Relaxed crystal structures

Mg2IrSn (F-43m), relaxed in PBE:
{"group": "F-43m", "cell": {"a": 6.579}, "sites": [["Sn", "4a", 0, 0, 0], ["Mg", "4b", 0.5, 0.5, 0.5], ["Ir", "4c", 0.25, 0.25, 0.25], ["Mg", "4d", 0.75, 0.75, 0.75]]}

HfIr2Zn (Fm-3m), relaxed in PBE:
{"group": "Fm-3m", "cell": {"a": 6.319}, "sites": [["Hf", "4a", 0, 0, 0], ["Zn", "4b", 0.5, 0.5, 0.5], ["Ir", "8c", 0.25, 0.25, 0.25]]}

TaIrBe (Pnma), relaxed in PBE:
{"group": "Pnma", "cell": {"a": 6.1, "b": 3.673, "c": 7.233}, "sites": [["Ta", "4c", -0.0248, 0.25, 0.6826], ["Be", "4c", 0.2206, 0.25, 0.1257], ["Ir", "4c", 0.837, 0.25, 0.0636]]}

MgIrSb (F-43m), relaxed in PBE:
{"group": "F-43m", "cell": {"a": 6.271}, "sites": [["Sb", "4a", 0, 0, 0], ["Mg", "4b", 0.5, 0.5, 0.5], ["Ir", "4c", 0.25, 0.25, 0.25]]}
